Relaxed structures from a DFT study of S on Si's site next to S on Si's site in Si (Fd-3m)

They can include metastable forms, forms that only their symmetry keeps from distorting, and reference structures, such as a clean host or a free molecule. Many lattices were held, and may come from another functional. Learned potentials proposed many of the starting structures, and made any amorphous part.

A supercell with the defect (2 S and 214 Si atoms), relaxed in r2SCAN:
216
Lattice="16.3327 0 0 0 0 16.3327 0 -16.3327 0" pbc="T T T"
Si 11.644 -15.581 0.646
Si 0.684 -15.652 0.678
Si 6.15 -15.688 0.672
Si 3.413 -12.942 0.681
Si 8.848 -12.927 0.68
Si 14.313 -12.909 0.68
Si 0.685 -10.204 0.683
Si 6.124 -10.214 0.683
Si 11.569 -10.204 0.679
Si 3.387 -7.501 0.688
Si 8.843 -7.491 0.684
Si 14.279 -7.475 0.681
Si 0.675 -4.764 0.683
Si 6.075 -4.814 0.715
Si 11.536 -4.739 0.672
Si 3.398 -2.046 0.685
Si 14.295 -2.041 0.68
S 8.61 -2.279 0.921
Si 4.784 -14.315 2.036
Si 10.201 -14.319 2.005
Si 15.651 -14.294 2.034
Si 2.045 -11.578 2.036
Si 7.485 -11.572 2.042
Si 12.927 -11.571 2.034
Si 4.757 -8.86 2.043
Si 10.206 -8.851 2.041
Si 15.644 -8.844 2.035
Si 2.028 -6.133 2.043
Si 12.907 -6.105 2.037
Si 15.65 -3.404 2.043
Si 2.037 -0.683 2.041
Si 12.905 -0.689 2.008
Si 7.471 -6.15 2.057
Si 10.178 -3.478 2.117
Si 4.738 -3.419 2.057
Si 7.411 -0.714 2.115
Si 3.404 -15.66 3.399
Si 8.856 -15.689 3.375
Si 14.271 -15.658 3.379
Si 11.564 -12.952 3.378
Si 0.68 -12.936 3.398
Si 6.13 -12.944 3.398
Si 3.398 -10.22 3.406
Si 8.845 -10.213 3.403
Si 14.285 -10.209 3.398
Si 0.669 -7.491 3.406
Si 6.111 -7.507 3.417
Si 11.562 -7.484 3.4
Si 3.381 -4.778 3.417
Si 14.278 -4.759 3.398
Si 0.675 -2.044 3.403
Si 11.535 -2.033 3.378
Si 8.813 -4.814 3.454
Si 6.073 -2.076 3.453
Si 7.492 -14.317 4.741
Si 12.926 -14.296 4.75
Si 12.907 -3.397 4.743
Si 2.043 -14.295 4.758
Si 4.766 -11.58 4.762
Si 10.209 -11.581 4.751
Si 15.652 -11.569 4.756
Si 2.038 -8.851 4.763
Si 7.485 -8.861 4.771
Si 12.926 -8.846 4.758
Si 4.757 -6.132 4.77
Si 10.207 -6.146 4.785
Si 15.641 -6.123 4.762
Si 2.028 -3.404 4.771
Si 7.47 -3.417 4.789
Si 4.742 -0.681 4.785
Si 10.207 -0.681 4.768
Si 15.642 -0.68 4.752
Si 0.678 -15.658 6.116
Si 6.128 -15.66 6.122
Si 11.571 -15.651 6.123
Si 3.403 -12.938 6.125
Si 8.846 -12.944 6.113
Si 14.289 -12.932 6.113
Si 0.677 -10.211 6.124
Si 6.122 -10.22 6.13
Si 11.563 -10.211 6.116
Si 3.396 -7.493 6.132
Si 8.84 -7.501 6.14
Si 14.283 -7.486 6.125
Si 0.669 -4.767 6.13
Si 6.111 -4.777 6.146
Si 11.562 -4.76 6.122
Si 3.388 -2.049 6.139
Si 8.843 -2.046 6.13
Si 14.279 -2.043 6.114
Si 4.77 -14.295 7.484
Si 10.21 -14.291 7.48
Si 15.657 -14.288 7.474
Si 2.045 -11.57 7.483
Si 7.492 -11.578 7.482
Si 12.933 -11.564 7.473
Si 4.765 -8.851 7.49
Si 10.211 -8.851 7.49
Si 15.651 -8.844 7.483
Si 2.037 -6.124 7.49
Si 7.484 -6.132 7.499
Si 12.925 -6.119 7.484
Si 4.756 -3.404 7.499
Si 10.206 -3.403 7.49
Si 15.644 -3.397 7.483
Si 2.038 -0.678 7.49
Si 7.486 -0.682 7.49
Si 12.931 -0.678 7.481
Si 3.411 -15.658 8.85
Si 8.849 -15.652 8.843
Si 14.298 -15.651 8.833
Si 0.685 -12.931 8.842
Si 6.129 -12.936 8.848
Si 11.57 -12.922 8.833
Si 3.403 -10.211 8.85
Si 8.844 -10.204 8.842
Si 14.29 -10.204 8.843
Si 0.677 -7.485 8.85
Si 14.285 -4.759 8.848
Si 0.685 -2.044 8.842
Si 11.569 -2.04 8.843
Si 6.122 -7.491 8.859
Si 11.563 -7.477 8.85
Si 3.398 -4.767 8.859
Si 8.845 -4.764 8.852
Si 6.125 -2.044 8.852
Si 2.054 -14.288 10.203
Si 7.493 -14.294 10.21
Si 12.944 -14.277 10.186
Si 4.772 -11.569 10.207
Si 10.215 -11.554 10.193
Si 15.659 -11.562 10.201
Si 2.045 -8.844 10.208
Si 7.492 -8.843 10.216
Si 12.933 -8.835 10.203
Si 4.766 -6.123 10.219
Si 10.209 -6.111 10.22
Si 15.652 -6.117 10.208
Si 2.045 -3.397 10.216
Si 7.485 -3.403 10.21
Si 12.927 -3.395 10.21
Si 4.776 -0.679 10.218
Si 10.212 -0.677 10.203
Si 15.668 -0.673 10.192
Si 11.585 -15.638 11.544
Si 8.848 -12.909 11.548
Si 14.313 -2.041 11.547
Si 0.694 -15.651 11.561
Si 6.148 -15.657 11.589
Si 3.414 -12.932 11.571
Si 14.298 -12.923 11.562
Si 0.685 -10.204 11.57
Si 6.129 -10.209 11.575
Si 11.57 -10.194 11.562
Si 3.402 -7.486 11.577
Si 8.845 -7.474 11.581
Si 14.289 -7.475 11.571
Si 0.679 -4.759 11.575
Si 6.129 -4.759 11.583
Si 11.563 -4.738 11.591
Si 3.414 -2.043 11.581
Si 8.848 -2.041 11.566
Si 4.777 -14.296 12.935
Si 15.673 -14.277 12.916
Si 10.242 -14.241 12.879
Si 2.054 -11.564 12.926
Si 7.493 -11.571 12.933
Si 12.943 -11.548 12.916
Si 4.77 -8.845 12.934
Si 10.21 -8.841 12.929
Si 15.657 -8.835 12.927
Si 2.043 -6.119 12.934
Si 12.925 -6.111 12.935
Si 15.651 -3.395 12.933
Si 2.046 -0.678 12.929
Si 12.982 -0.647 12.879
Si 7.491 -6.103 12.955
Si 4.785 -3.397 12.954
Si 10.2 -3.366 12.959
Si 7.519 -0.688 12.955
Si 8.876 -15.577 14.215
Si 11.643 -2.007 14.219
Si 3.403 -15.651 14.289
Si 14.317 -15.637 14.276
Si 6.148 -12.951 14.296
Si 0.694 -12.922 14.289
Si 11.583 -12.905 14.276
Si 3.411 -10.211 14.297
Si 8.849 -10.204 14.291
Si 14.298 -10.195 14.289
Si 0.677 -7.477 14.297
Si 6.128 -7.484 14.299
Si 11.57 -7.484 14.29
Si 3.405 -4.761 14.298
Si 8.854 -4.736 14.328
Si 14.271 -4.74 14.296
Si 0.685 -2.04 14.291
Si 6.15 -2.033 14.326
S 10.445 -0.442 15.412
Si 2.046 -14.291 15.65
Si 12.981 -14.241 15.618
Si 10.212 -11.563 15.648
Si 15.667 -11.554 15.645
Si 2.037 -8.851 15.649
Si 12.93 -8.841 15.65
Si 15.657 -0.677 15.648
Si 7.519 -14.317 15.661
Si 4.776 -11.58 15.651
Si 7.486 -8.851 15.654
Si 4.742 -6.146 15.653
Si 10.207 -6.128 15.653
Si 15.641 -6.112 15.651
Si 7.413 -3.473 15.688
Si 2.038 -3.403 15.654
Si 12.904 -3.367 15.66
Si 4.759 -0.681 15.652
